Relaxed structures from a DFT study of W at the coincidence interface of Rh(111) with Si-terminated 3C-SiC(111)

They can include metastable forms and reference structures, such as a clean host or a free molecule. Learned potentials proposed many of the starting structures, and made any amorphous part.

A periodic cell (C36Rh83Si36W), relaxed in r2SCAN with the first 30 atoms held:
156
Lattice="8.0618 4.6545 0 -8.0618 4.6545 0 0 0 25.4217" pbc="T T T"
Si -5.378 3.107 21.382
Si -0.003 3.106 21.382
Si 5.372 3.107 21.382
Si -2.696 4.651 21.382
Si 2.679 4.651 21.382
Si 8.053 4.651 21.382
Si -5.375 6.2 21.382
Si 0 6.201 21.382
Si 5.374 6.201 21.382
C -4.483 4.653 21.872
C 0.892 4.653 21.872
C 6.267 4.653 21.872
C 0.892 1.55 22.005
C -1.796 3.102 22.023
C 3.579 3.101 22.023
C -1.795 6.204 22.005
C 3.579 6.204 22.005
C 0.892 7.756 22.023
Rh -3.145 2.312 23.864
Rh -0.437 2.327 23.864
Rh 2.23 2.311 23.864
Rh -7.18 4.664 23.864
Rh -4.483 4.653 23.932
Rh -1.805 4.665 23.864
Rh 0.892 4.653 23.932
Rh 3.57 4.665 23.864
Rh 6.267 4.653 23.932
Rh -3.124 6.982 23.864
Rh -0.458 6.966 23.864
Rh 2.251 6.982 23.864
Rh 0.89 1.551 0.601
Rh -1.794 6.206 0.601
Rh 3.579 6.208 0.601
Rh -1.8 1.564 0.657
Rh -5.836 3.869 0.658
Rh -3.125 3.876 0.657
Rh -0.461 3.868 0.657
Rh 2.251 3.875 0.659
Rh 4.912 3.868 0.659
Rh -4.487 6.221 0.658
Rh 0.888 6.219 0.657
Rh -0.438 8.53 0.658
Rh -0.449 0.779 2.825
Rh -4.482 3.101 2.824
Rh 0.894 3.102 2.824
Rh -5.827 5.433 2.825
Rh -3.138 5.434 2.825
Rh -0.454 5.432 2.825
Rh 2.238 5.431 2.825
Rh 4.921 5.431 2.825
Rh -1.796 7.757 2.824
Rh -1.795 3.103 2.855
Rh 3.58 3.103 2.864
Rh 0.893 7.757 2.856
Rh -3.139 2.325 5.033
Rh -0.447 2.331 5.033
Rh 2.237 2.331 5.039
Rh -4.482 4.645 5.01
Rh -7.163 4.66 5.034
Rh -1.798 4.66 5.033
Rh 0.882 4.662 5.01
Rh 3.581 4.656 5.04
Rh 6.277 4.662 5.01
Rh -3.14 6.984 5.04
Rh -0.457 6.988 5.033
Rh 2.236 6.977 5.034
Rh -1.785 1.55 7.219
Rh 0.887 1.552 7.244
Rh -5.824 3.891 7.219
Rh -3.148 3.878 7.219
Rh -0.451 3.893 7.22
Rh 2.247 3.868 7.249
Rh 4.906 3.88 7.249
Rh -4.475 6.227 7.249
Rh -1.789 6.204 7.244
Rh 0.9 6.203 7.219
Rh 3.581 6.215 7.245
Rh -0.459 8.534 7.219
Rh -0.466 0.76 9.42
Rh -4.49 3.129 9.418
Rh -1.795 3.107 9.381
Rh 0.907 3.116 9.423
Rh -3.154 5.441 9.424
Rh -0.427 5.429 9.419
Rh 2.242 5.404 9.421
Rh 4.927 5.415 9.423
Rh -5.804 5.453 9.42
Rh -1.821 7.769 9.419
Rh 0.894 7.761 9.377
W 3.58 3.107 9.473
Rh -3.126 2.33 11.583
Rh -0.455 2.346 11.582
Rh 2.221 2.319 11.604
Rh -7.194 4.648 11.58
Rh -1.801 4.649 11.584
Rh 3.578 4.679 11.605
Rh -3.117 6.98 11.604
Rh -0.428 6.97 11.579
Rh 2.241 7.015 11.578
Rh -4.484 4.668 11.756
Rh 0.901 4.659 11.758
Rh 6.264 4.654 11.758
Si -2.716 1.6 13.797
Si 2.681 1.592 13.817
Si -0.035 3.057 13.798
Si 5.335 3.081 13.818
Si 2.718 4.635 13.816
Si -8.009 4.655 13.799
Si -2.638 4.65 13.797
Si -0.035 6.255 13.798
Si 2.655 7.706 13.799
C -4.478 4.645 14.36
C 0.88 4.653 14.359
C 6.271 4.664 14.359
C 0.901 1.553 14.488
C -1.796 3.102 14.501
C 3.578 3.102 14.52
C -1.803 6.213 14.488
C 3.575 6.195 14.488
C 0.891 7.757 14.499
Si -4.482 4.65 16.319
Si 0.887 4.654 16.319
Si 6.269 4.657 16.319
Si 0.895 1.552 16.361
Si -1.796 3.102 16.365
Si 3.578 3.102 16.378
Si -1.8 6.207 16.361
Si 3.578 6.201 16.361
Si 0.891 7.756 16.364
C -0.902 1.542 16.964
C -3.594 3.108 16.964
C 1.779 3.113 16.969
C -6.263 4.654 16.964
C -0.892 4.656 16.964
C 4.488 4.655 16.969
C -3.593 6.192 16.969
C 1.781 6.194 16.964
C -0.907 7.767 16.964
Si -0.902 1.543 18.86
Si -3.592 3.107 18.86
Si 1.782 3.109 18.863
Si -6.266 4.654 18.86
Si -0.893 4.655 18.86
Si 4.484 4.654 18.862
Si -3.591 6.196 18.863
Si 1.784 6.197 18.86
Si -0.905 7.763 18.86
C -2.696 1.563 19.474
C 2.676 1.563 19.475
C -0.013 3.091 19.474
C -8.052 4.652 19.474
C -2.678 4.651 19.474
C 2.698 4.652 19.474
C -0.01 6.217 19.473
C -2.699 7.744 19.475
C 2.675 7.744 19.474

A periodic cell (C36Rh83Si36W), relaxed in r2SCAN with the first 30 atoms held:
156
Lattice="8.0618 4.6545 0 -8.0618 4.6545 0 0 0 25.4217" pbc="T T T"
Si -5.378 3.107 21.382
Si -0.003 3.106 21.382
Si 5.372 3.107 21.382
Si -2.696 4.651 21.382
Si 2.679 4.651 21.382
Si 8.053 4.651 21.382
Si -5.375 6.2 21.382
Si 0 6.201 21.382
Si 5.374 6.201 21.382
C -4.483 4.653 21.872
C 0.892 4.653 21.872
C 6.267 4.653 21.872
C 0.892 1.55 22.005
C -1.796 3.102 22.023
C 3.579 3.101 22.023
C -1.795 6.204 22.005
C 3.579 6.204 22.005
C 0.892 7.756 22.023
Rh -3.145 2.312 23.864
Rh -0.437 2.327 23.864
Rh 2.23 2.311 23.864
Rh -7.18 4.664 23.864
Rh -4.483 4.653 23.932
Rh -1.805 4.665 23.864
Rh 0.892 4.653 23.932
Rh 3.57 4.665 23.864
Rh 6.267 4.653 23.932
Rh -3.124 6.982 23.864
Rh -0.458 6.966 23.864
Rh 2.251 6.982 23.864
Rh 0.89 1.552 0.595
Rh -1.797 6.206 0.593
Rh 3.578 6.207 0.594
Rh -1.802 1.565 0.656
Rh -5.838 3.87 0.658
Rh -3.125 3.876 0.66
Rh -0.464 3.869 0.657
Rh 2.248 3.878 0.661
Rh 4.911 3.869 0.656
Rh -4.49 6.219 0.658
Rh 0.886 6.219 0.655
Rh -0.442 8.53 0.661
Rh -0.452 0.778 2.822
Rh -4.485 3.103 2.822
Rh 0.89 3.102 2.822
Rh -5.83 5.432 2.83
Rh -3.141 5.432 2.823
Rh -0.456 5.432 2.824
Rh 2.235 5.432 2.825
Rh 4.919 5.431 2.825
Rh -1.795 7.759 2.821
Rh -1.799 3.105 2.854
Rh 3.575 3.102 2.853
Rh 0.89 7.758 2.851
Rh -3.148 2.331 5.03
Rh -0.466 2.332 5.008
Rh 2.232 2.328 5.034
Rh -7.17 4.658 5.032
Rh -4.488 4.657 5.032
Rh -1.801 4.662 5.032
Rh 0.887 4.651 5.031
Rh 3.579 4.651 5.032
Rh 6.265 4.657 5.033
Rh -3.13 6.988 5.007
Rh -0.453 6.986 5.031
Rh 2.233 6.968 5.009
Rh 0.893 1.547 7.247
Rh -1.791 1.554 7.22
Rh -5.837 3.903 7.229
Rh -3.145 3.871 7.215
Rh -0.462 3.888 7.221
Rh 2.223 3.882 7.219
Rh 4.917 3.888 7.223
Rh -4.499 6.195 7.241
Rh -1.801 6.208 7.245
Rh 0.898 6.203 7.217
Rh 3.575 6.206 7.243
Rh -0.469 8.526 7.221
Rh -0.436 0.762 9.421
Rh -4.504 3.133 9.403
Rh -1.797 3.106 9.386
Rh 0.89 3.097 9.415
Rh 3.565 3.093 9.383
Rh -3.171 5.418 9.412
Rh -0.434 5.432 9.424
Rh 2.226 5.422 9.416
Rh 4.943 5.433 9.428
Rh -1.808 7.776 9.422
Rh 0.899 7.782 9.38
W -5.799 5.442 9.46
Rh -3.132 2.317 11.584
Rh -0.451 2.347 11.593
Rh 2.238 2.322 11.595
Rh -7.208 4.627 11.587
Rh -1.827 4.647 11.594
Rh 3.547 4.664 11.583
Rh -3.142 7.003 11.589
Rh -0.458 6.965 11.582
Rh 2.234 7.008 11.589
Rh -4.512 4.67 11.673
Rh 0.879 4.669 11.722
Rh 6.257 4.657 11.777
Si -2.719 1.605 13.803
Si 2.665 1.583 13.808
Si -0.028 3.058 13.807
Si -8.013 4.669 13.825
Si -2.63 4.653 13.811
Si 2.739 4.659 13.805
Si -0.029 6.256 13.8
Si -2.717 7.707 13.803
Si 2.661 7.714 13.804
C 6.265 4.658 14.35
C -4.473 4.648 14.365
C 0.895 4.657 14.351
C 0.898 1.557 14.509
C -1.79 3.102 14.508
C 3.578 3.101 14.498
C -1.791 6.207 14.503
C 3.58 6.208 14.503
C 0.893 7.762 14.498
Si -4.478 4.652 16.32
Si 0.893 4.655 16.316
Si 6.266 4.655 16.319
Si 0.895 1.553 16.372
Si -1.793 3.102 16.371
Si 3.579 3.102 16.365
Si -1.793 6.206 16.367
Si 3.581 6.207 16.367
Si 0.894 7.76 16.366
C -0.903 1.54 16.969
C -3.59 3.111 16.971
C 1.783 3.115 16.969
C -6.26 4.655 16.969
C -0.886 4.655 16.968
C 4.487 4.654 16.966
C -3.591 6.196 16.968
C 1.783 6.197 16.965
C -0.904 7.769 16.966
Si -0.903 1.542 18.863
Si -3.59 3.109 18.863
Si 1.784 3.11 18.862
Si -6.264 4.654 18.862
Si -0.89 4.654 18.861
Si 4.484 4.654 18.861
Si -3.59 6.198 18.861
Si 1.784 6.198 18.861
Si -0.903 7.765 18.861
C -2.697 1.563 19.476
C 2.678 1.563 19.476
C -0.011 3.09 19.475
C -8.05 4.652 19.476
C -2.676 4.653 19.476
C 2.699 4.653 19.475
C -0.009 6.218 19.475
C -2.698 7.745 19.475
C 2.677 7.745 19.476

A periodic cell (C36Rh83Si36W), relaxed in r2SCAN with the first 30 atoms held:
156
Lattice="8.0618 4.6545 0 -8.0618 4.6545 0 0 0 25.4217" pbc="T T T"
Si -5.378 3.107 21.382
Si -0.003 3.106 21.382
Si 5.372 3.107 21.382
Si -2.696 4.651 21.382
Si 2.679 4.651 21.382
Si 8.053 4.651 21.382
Si -5.375 6.2 21.382
Si 0 6.201 21.382
Si 5.374 6.201 21.382
C -4.483 4.653 21.872
C 0.892 4.653 21.872
C 6.267 4.653 21.872
C 0.892 1.55 22.005
C -1.796 3.102 22.023
C 3.579 3.101 22.023
C -1.795 6.204 22.005
C 3.579 6.204 22.005
C 0.892 7.756 22.023
Rh -3.145 2.312 23.864
Rh -0.437 2.327 23.864
Rh 2.23 2.311 23.864
Rh -7.18 4.664 23.864
Rh -4.483 4.653 23.932
Rh -1.805 4.665 23.864
Rh 0.892 4.653 23.932
Rh 3.57 4.665 23.864
Rh 6.267 4.653 23.932
Rh -3.124 6.982 23.864
Rh -0.458 6.966 23.864
Rh 2.251 6.982 23.864
Rh 0.891 1.553 0.594
Rh -1.795 6.206 0.595
Rh 3.578 6.206 0.595
Rh -1.8 1.565 0.658
Rh -5.837 3.868 0.659
Rh -3.125 3.875 0.659
Rh -0.461 3.869 0.66
Rh 2.249 3.876 0.659
Rh 4.913 3.868 0.658
Rh -4.487 6.219 0.658
Rh 0.888 6.218 0.659
Rh -0.437 8.53 0.659
Rh -0.451 0.777 2.823
Rh -4.482 3.103 2.821
Rh 0.891 3.102 2.827
Rh -5.828 5.43 2.822
Rh -3.139 5.433 2.822
Rh -0.453 5.432 2.828
Rh 2.237 5.431 2.828
Rh 4.921 5.431 2.822
Rh -1.795 7.757 2.822
Rh -1.797 3.101 2.857
Rh 3.581 3.102 2.857
Rh 0.892 7.759 2.857
Rh -3.137 2.332 5.025
Rh -0.45 2.326 5.027
Rh 2.232 2.33 5.026
Rh -7.168 4.654 5.026
Rh -4.483 4.655 5.029
Rh -1.793 4.659 5.027
Rh 0.891 4.655 5.039
Rh 3.58 4.66 5.027
Rh 6.266 4.655 5.032
Rh -3.143 6.983 5.026
Rh -0.455 6.982 5.027
Rh 2.236 6.979 5.027
Rh 0.892 1.536 7.215
Rh -1.782 1.551 7.222
Rh -5.827 3.884 7.22
Rh -3.141 3.881 7.218
Rh -0.454 3.89 7.223
Rh 2.228 3.876 7.223
Rh 4.918 3.895 7.223
Rh -4.481 6.207 7.218
Rh -1.812 6.218 7.215
Rh 0.9 6.206 7.223
Rh 3.595 6.218 7.215
Rh -0.461 8.527 7.223
Rh -0.46 0.769 9.438
Rh -4.487 3.12 9.422
Rh -1.807 3.1 9.381
Rh 0.882 3.13 9.439
Rh 3.589 3.099 9.381
Rh -5.812 5.428 9.423
Rh -3.151 5.422 9.423
Rh -0.428 5.428 9.441
Rh 2.22 5.412 9.441
Rh 4.935 5.43 9.437
Rh -1.799 7.771 9.436
Rh 0.892 7.771 9.382
Rh -3.128 2.317 11.588
Rh 2.255 2.328 11.578
Rh -0.438 2.374 11.586
Rh -1.81 4.642 11.577
Rh -7.188 4.654 11.587
W 0.892 4.658 11.584
Rh 3.537 4.65 11.586
Rh -3.133 7.002 11.588
Rh -0.424 6.952 11.587
Rh 2.229 7.005 11.579
Rh -4.483 4.659 11.831
Rh 6.267 4.659 11.794
Si -2.721 1.602 13.804
Si 2.651 1.605 13.805
Si -0.045 3.033 13.812
Si -8.007 4.655 13.804
Si -2.629 4.655 13.805
Si 2.764 4.653 13.812
Si -0.044 6.277 13.812
Si -2.72 7.706 13.805
Si 2.652 7.703 13.806
C -4.483 4.654 14.346
C 0.892 4.655 14.298
C 6.266 4.654 14.347
C 0.892 1.549 14.512
C -1.799 3.101 14.514
C 3.582 3.1 14.514
C -1.798 6.207 14.512
C 3.581 6.207 14.512
C 0.892 7.761 14.514
Si -4.483 4.654 16.317
Si 0.892 4.654 16.3
Si 6.266 4.654 16.317
Si 0.891 1.549 16.371
Si -1.797 3.101 16.372
Si 3.581 3.101 16.372
Si -1.798 6.206 16.371
Si 3.581 6.206 16.371
Si 0.892 7.759 16.372
C -0.906 1.539 16.969
C -3.594 3.114 16.97
C 1.78 3.115 16.962
C -6.261 4.654 16.97
C -0.885 4.654 16.962
C 4.488 4.654 16.969
C -3.594 6.193 16.97
C 1.78 6.192 16.962
C -0.907 7.768 16.969
Si -0.904 1.542 18.863
Si -3.592 3.11 18.863
Si 1.782 3.111 18.859
Si -6.265 4.654 18.863
Si -0.889 4.654 18.859
Si 4.484 4.654 18.863
Si -3.592 6.196 18.863
Si 1.782 6.195 18.859
Si -0.905 7.764 18.863
C -2.698 1.563 19.476
C 2.676 1.564 19.474
C -0.012 3.09 19.474
C -8.051 4.652 19.476
C -2.676 4.652 19.474
C 2.698 4.652 19.474
C -0.01 6.218 19.474
C -2.699 7.744 19.476
C 2.675 7.743 19.474

A periodic cell (C36Rh83Si36W), relaxed in r2SCAN with the first 30 atoms held:
156
Lattice="8.0618 4.6545 0 -8.0618 4.6545 0 0 0 25.4217" pbc="T T T"
Si -5.378 3.107 21.382
Si -0.003 3.106 21.382
Si 5.372 3.107 21.382
Si -2.696 4.651 21.382
Si 2.679 4.651 21.382
Si 8.053 4.651 21.382
Si -5.375 6.2 21.382
Si 0 6.201 21.382
Si 5.374 6.201 21.382
C -4.483 4.653 21.872
C 0.892 4.653 21.872
C 6.267 4.653 21.872
C 0.892 1.55 22.005
C -1.796 3.102 22.023
C 3.579 3.101 22.023
C -1.795 6.204 22.005
C 3.579 6.204 22.005
C 0.892 7.756 22.023
Rh -3.145 2.312 23.864
Rh -0.437 2.327 23.864
Rh 2.23 2.311 23.864
Rh -7.18 4.664 23.864
Rh -4.483 4.653 23.932
Rh -1.805 4.665 23.864
Rh 0.892 4.653 23.932
Rh 3.57 4.665 23.864
Rh 6.267 4.653 23.932
Rh -3.124 6.982 23.864
Rh -0.458 6.966 23.864
Rh 2.251 6.982 23.864
Rh 0.889 1.556 0.595
Rh -1.799 6.211 0.594
Rh 3.576 6.21 0.595
Rh -1.802 1.569 0.654
Rh -5.839 3.873 0.655
Rh -3.127 3.88 0.656
Rh -0.464 3.872 0.656
Rh 2.246 3.88 0.656
Rh 4.909 3.872 0.656
Rh -4.49 6.223 0.656
Rh 0.885 6.223 0.655
Rh -0.44 8.535 0.656
Rh -0.458 0.786 2.823
Rh -4.488 3.111 2.817
Rh -1.8 3.111 2.85
Rh 0.887 3.111 2.821
Rh -5.833 5.44 2.822
Rh -3.143 5.441 2.823
Rh -0.46 5.44 2.819
Rh 2.231 5.443 2.825
Rh 4.915 5.44 2.82
Rh -1.801 7.765 2.818
Rh 0.886 7.766 2.848
Rh 3.573 3.111 2.85
Rh -3.149 2.343 5.021
Rh -0.458 2.34 5.023
Rh 2.227 2.343 5.027
Rh -7.174 4.672 5.022
Rh -4.492 4.669 5.025
Rh -1.807 4.673 5.015
Rh 0.883 4.666 5.022
Rh 3.574 4.67 5.028
Rh 6.264 4.672 5.016
Rh -3.147 6.995 5.025
Rh -0.463 6.996 5.024
Rh 2.227 6.988 5.015
Rh -1.796 1.572 7.211
Rh 0.884 1.566 7.237
Rh -5.84 3.888 7.186
Rh -3.162 3.894 7.211
Rh -0.477 3.914 7.191
Rh 2.217 3.889 7.209
Rh 4.925 3.914 7.189
Rh -4.488 6.221 7.22
Rh -1.808 6.226 7.232
Rh 0.889 6.217 7.211
Rh 3.569 6.22 7.234
Rh -0.462 8.55 7.209
Rh -0.489 0.78 9.412
Rh -4.504 3.136 9.409
Rh -1.813 3.133 9.375
Rh 0.862 3.141 9.421
Rh 3.56 3.125 9.392
Rh -3.144 5.433 9.414
Rh -0.456 5.458 9.415
Rh 2.213 5.458 9.412
Rh 4.928 5.456 9.416
Rh -1.812 7.798 9.401
Rh 0.885 7.78 9.372
Rh -5.797 5.449 9.474
W 2.228 2.394 11.432
Rh -3.153 2.363 11.586
Rh -0.45 2.359 11.585
Rh -7.233 4.682 11.563
Rh -1.838 4.671 11.582
Rh 3.535 4.676 11.581
Rh -3.145 7.025 11.557
Rh -0.451 6.994 11.594
Rh 2.224 7.038 11.578
Rh 6.24 4.689 11.731
Rh 0.891 4.642 11.795
Rh -4.575 4.777 11.918
Si -2.715 1.588 13.792
Si -0.027 3.047 13.81
Si -8.011 4.645 13.796
Si -2.617 4.64 13.814
Si 2.74 4.648 13.809
Si -0.033 6.253 13.803
Si -2.712 7.701 13.791
Si 2.658 7.685 13.812
Si -5.377 6.195 13.887
C -4.456 4.61 14.394
C 6.269 4.645 14.355
C 0.892 4.65 14.359
C 0.9 1.539 14.507
C -1.786 3.086 14.508
C 3.582 3.088 14.502
C -1.794 6.2 14.506
C 3.586 6.189 14.508
C 0.895 7.753 14.506
Si -4.472 4.635 16.34
Si 0.893 4.649 16.32
Si 6.269 4.646 16.314
Si 0.896 1.544 16.375
Si -1.79 3.092 16.371
Si 3.58 3.094 16.373
Si -1.793 6.2 16.369
Si 3.583 6.195 16.37
Si 0.894 7.75 16.369
C -0.901 1.531 16.969
C -3.586 3.098 16.977
C 1.783 3.108 16.97
C -6.257 4.646 16.971
C -0.886 4.647 16.968
C 4.49 4.644 16.968
C -3.59 6.187 16.971
C 1.785 6.189 16.969
C -0.903 7.761 16.969
Si -0.901 1.537 18.863
Si -3.588 3.102 18.868
Si 1.784 3.106 18.864
Si -6.263 4.649 18.865
Si -0.889 4.65 18.863
Si 4.485 4.648 18.863
Si -3.589 6.193 18.865
Si 1.785 6.193 18.863
Si -0.902 7.76 18.862
C -2.695 1.557 19.477
C 2.678 1.559 19.476
C -0.011 3.086 19.476
C -8.049 4.648 19.476
C -2.675 4.648 19.476
C 2.699 4.649 19.476
C -0.009 6.214 19.475
C -2.697 7.74 19.476
C 2.678 7.74 19.477

A slab (C36Rh83Si36W, net moment 8.1 μB), relaxed in r2SCAN with the first 30 atoms held:
156
Lattice="8.0618 4.6545 0 -8.0618 4.6545 0 0 0 36.14" pbc="T T F"
Si -5.377 3.107 14.035
Si -0.003 3.106 14.035
Si 5.372 3.107 14.035
Si -2.696 4.651 14.035
Si 2.679 4.651 14.035
Si 8.054 4.651 14.035
Si -5.374 6.2 14.035
Si 0 6.201 14.035
Si 5.375 6.201 14.035
C -4.483 4.653 14.525
C 0.892 4.653 14.525
C 6.267 4.653 14.525
C 0.892 1.55 14.658
C -1.795 3.102 14.677
C 3.579 3.101 14.677
C -1.795 6.204 14.658
C 3.579 6.204 14.658
C 0.892 7.756 14.677
Rh -3.145 2.312 16.517
Rh -0.436 2.327 16.517
Rh 2.23 2.311 16.517
Rh -7.179 4.664 16.517
Rh -1.804 4.665 16.517
Rh 3.57 4.665 16.517
Rh -3.123 6.982 16.517
Rh -0.457 6.966 16.517
Rh 2.251 6.982 16.517
Rh -4.483 4.653 16.585
Rh 0.892 4.653 16.585
Rh 6.267 4.653 16.585
Si 2.683 1.55 6.496
Si -0.004 3.1 6.496
Si 5.371 3.101 6.496
Si -2.69 4.653 6.496
Si 2.685 4.653 6.496
Si 8.059 4.653 6.496
Si -0.004 6.205 6.496
Si 5.371 6.205 6.496
Si 2.683 7.755 6.496
C 0.892 1.55 7.093
C -1.795 3.101 7.094
C 3.58 3.101 7.094
C -4.482 4.653 7.089
C 0.892 4.653 7.089
C 6.267 4.653 7.089
C -1.795 6.204 7.093
C 3.58 6.204 7.093
C 0.892 7.756 7.094
Si 0.892 1.55 9.001
Si -1.795 3.101 9.002
Si 3.58 3.101 9.002
Si -4.482 4.653 8.996
Si 0.892 4.653 8.996
Si 6.267 4.653 8.996
Si -1.795 6.204 9.001
Si 3.58 6.204 9.001
Si 0.892 7.756 9.001
C -0.9 1.547 9.61
C -3.588 3.104 9.61
C 1.786 3.103 9.61
C -6.271 4.653 9.61
C -0.896 4.653 9.61
C 4.478 4.653 9.61
C -3.588 6.201 9.61
C 1.787 6.202 9.61
C -0.901 7.758 9.61
Si -0.9 1.547 11.513
Si -3.588 3.103 11.512
Si 1.786 3.103 11.513
Si -6.271 4.653 11.512
Si -0.896 4.653 11.513
Si 4.478 4.653 11.513
Si -3.587 6.202 11.513
Si 1.787 6.202 11.513
Si -0.901 7.758 11.512
C -2.695 1.56 12.121
C 2.679 1.56 12.121
C -0.01 3.092 12.121
C -8.054 4.652 12.121
C -2.679 4.652 12.121
C 2.695 4.652 12.121
C -0.008 6.214 12.121
C -2.697 7.747 12.121
C 2.678 7.747 12.121
Rh 0.889 1.549 18.67
Rh -1.802 1.563 18.735
Rh -5.838 3.868 18.736
Rh -3.126 3.872 18.739
Rh -0.464 3.868 18.734
Rh 2.246 3.875 18.739
Rh 4.912 3.868 18.734
Rh -4.489 6.217 18.736
Rh -1.798 6.204 18.668
Rh 0.886 6.216 18.735
Rh 3.577 6.203 18.668
Rh -0.443 8.526 18.739
Rh -0.453 0.773 20.9
Rh -4.486 3.099 20.9
Rh -1.799 3.1 20.933
Rh 0.89 3.098 20.9
Rh 3.575 3.1 20.93
Rh -5.831 5.427 20.908
Rh -3.142 5.428 20.9
Rh -0.456 5.427 20.904
Rh 2.233 5.428 20.904
Rh 4.918 5.427 20.904
Rh -1.798 7.752 20.904
Rh 0.889 7.756 20.93
Rh -3.147 2.325 23.11
Rh -0.466 2.328 23.089
Rh 2.23 2.322 23.113
Rh 0.889 4.648 23.113
Rh 3.577 4.649 23.111
Rh -7.17 4.653 23.113
Rh -4.488 4.652 23.116
Rh -1.799 4.654 23.111
Rh 6.265 4.652 23.113
Rh -3.132 6.981 23.088
Rh -0.455 6.98 23.11
Rh 2.233 6.964 23.089
Rh -1.8 1.547 25.32
Rh 0.896 1.543 25.317
Rh -5.831 3.887 25.324
Rh -3.142 3.873 25.315
Rh -0.457 3.875 25.32
Rh 2.23 3.877 25.315
Rh 4.918 3.874 25.321
Rh -4.498 6.195 25.325
Rh -1.801 6.202 25.314
Rh 0.888 6.201 25.321
Rh 3.574 6.202 25.314
Rh -0.46 8.527 25.316
Rh -0.426 0.772 27.493
Rh -4.502 3.123 27.494
Rh -1.8 3.1 27.491
Rh 0.901 3.073 27.494
Rh 3.56 3.075 27.495
Rh -3.17 5.426 27.494
Rh -0.456 5.427 27.489
Rh 2.234 5.427 27.489
Rh 4.918 5.427 27.489
Rh -1.801 7.752 27.491
Rh 0.902 7.778 27.495
W -5.83 5.426 27.574
Rh -3.136 2.311 29.635
Rh -1.789 4.647 29.636
Rh 6.247 4.644 29.636
Rh 0.882 4.664 29.635
Rh 3.574 4.664 29.637
Rh -0.47 6.968 29.637
Rh -0.461 2.322 29.654
Rh 2.228 2.311 29.668
Rh -7.168 4.656 29.666
Rh -4.5 4.656 29.666
Rh -3.144 6.976 29.655
Rh 2.229 6.973 29.654
